Relaxed structures: P63mc ZnO(11-20) on Cmcm InPO4(011)

2 cells of ZnO(11-20) on 1 of InPO4(011), with [1-100] along [100]; the film is strained by +0.4% and −4.8% in the plane and +2.9% along its normal. The learned potential PET-MAD placed the film on the substrate, for up to three pairs of terminations. DFT then relaxed up to 6 Å on each side of the interface, with the rest of the substrate held and the rest of the film rigid, and the same atoms of each slab alone.

The strained slab of P63mc ZnO(11-20) alone (56 O and 56 Zn atoms), relaxed in r2SCAN+rVV10:
112
Lattice="5.3292 0 0 0 10.4464 0 0 0 35.84" pbc="T T F"
O 0.653 1.207 7.109
O 2.636 3.818 7.11
O 0.653 6.43 7.109
O 2.636 9.041 7.11
Zn 2.332 2.005 7.347
Zn 0.959 4.618 7.349
Zn 2.332 7.228 7.347
Zn 0.959 9.841 7.349
O 3.339 1.191 8.796
Zn 5.174 1.842 8.751
O 5.28 3.802 8.796
Zn 3.444 4.454 8.751
O 3.339 6.414 8.796
Zn 5.174 7.065 8.751
O 5.28 9.025 8.796
Zn 3.444 9.677 8.751
O 0.686 1.202 10.434
O 2.604 3.813 10.434
O 0.686 6.425 10.434
O 2.604 9.036 10.434
Zn 2.538 1.847 10.468
Zn 0.751 4.459 10.467
Zn 2.538 7.071 10.468
Zn 0.751 9.682 10.467
O 3.368 1.194 12.108
Zn 5.22 1.837 12.102
O 5.251 3.805 12.108
Zn 3.398 4.45 12.101
O 3.368 6.417 12.108
Zn 5.22 7.061 12.102
O 5.251 9.028 12.108
Zn 3.398 9.673 12.101
O 0.709 1.197 13.761
Zn 2.559 1.841 13.761
O 2.582 3.81 13.761
Zn 0.728 4.452 13.761
O 0.709 6.42 13.761
Zn 2.559 7.064 13.761
O 2.582 9.033 13.761
Zn 0.728 9.675 13.761
O 3.373 1.197 15.423
Zn 5.224 1.841 15.424
O 5.247 3.81 15.423
Zn 3.392 4.452 15.424
O 3.373 6.42 15.423
Zn 5.224 7.064 15.424
O 5.247 9.033 15.423
Zn 3.392 9.675 15.424
O 0.709 1.197 17.086
Zn 2.559 1.841 17.086
O 2.582 3.81 17.086
Zn 0.728 4.452 17.086
O 0.709 6.42 17.086
Zn 2.559 7.064 17.086
O 2.582 9.033 17.086
Zn 0.728 9.675 17.086
O 3.373 1.197 18.748
Zn 5.224 1.841 18.749
O 5.247 3.81 18.748
Zn 3.392 4.452 18.749
O 3.373 6.42 18.748
Zn 5.224 7.064 18.749
O 5.247 9.033 18.748
Zn 3.392 9.675 18.749
O 0.709 1.197 20.411
Zn 2.559 1.841 20.411
O 2.582 3.81 20.411
Zn 0.728 4.452 20.411
O 0.709 6.42 20.411
Zn 2.559 7.064 20.411
O 2.582 9.033 20.411
Zn 0.728 9.675 20.411
O 3.373 1.197 22.073
Zn 5.224 1.841 22.074
O 5.247 3.81 22.073
Zn 3.392 4.452 22.073
O 3.373 6.42 22.073
Zn 5.224 7.064 22.074
O 5.247 9.033 22.073
Zn 3.392 9.675 22.073
O 0.709 1.197 23.736
Zn 2.559 1.841 23.736
O 2.582 3.81 23.736
Zn 0.728 4.452 23.736
O 0.709 6.42 23.736
Zn 2.559 7.064 23.736
O 2.582 9.033 23.736
Zn 0.728 9.675 23.736
O 3.352 1.206 25.405
Zn 5.205 1.851 25.374
O 5.267 3.816 25.404
Zn 3.414 4.464 25.374
O 3.352 6.429 25.405
Zn 5.205 7.075 25.374
O 5.267 9.039 25.404
Zn 3.414 9.687 25.374
O 0.672 1.191 27.046
O 2.615 3.802 27.044
O 0.672 6.414 27.046
O 2.615 9.025 27.044
Zn 2.509 1.843 27.091
Zn 0.779 4.454 27.091
Zn 2.509 7.066 27.091
Zn 0.779 9.678 27.091
Zn 4.996 2.004 28.495
Zn 3.623 4.616 28.49
Zn 4.996 7.227 28.495
Zn 3.623 9.839 28.49
O 3.318 1.206 28.731
O 5.299 3.816 28.731
O 3.318 6.429 28.731
O 5.299 9.04 28.731
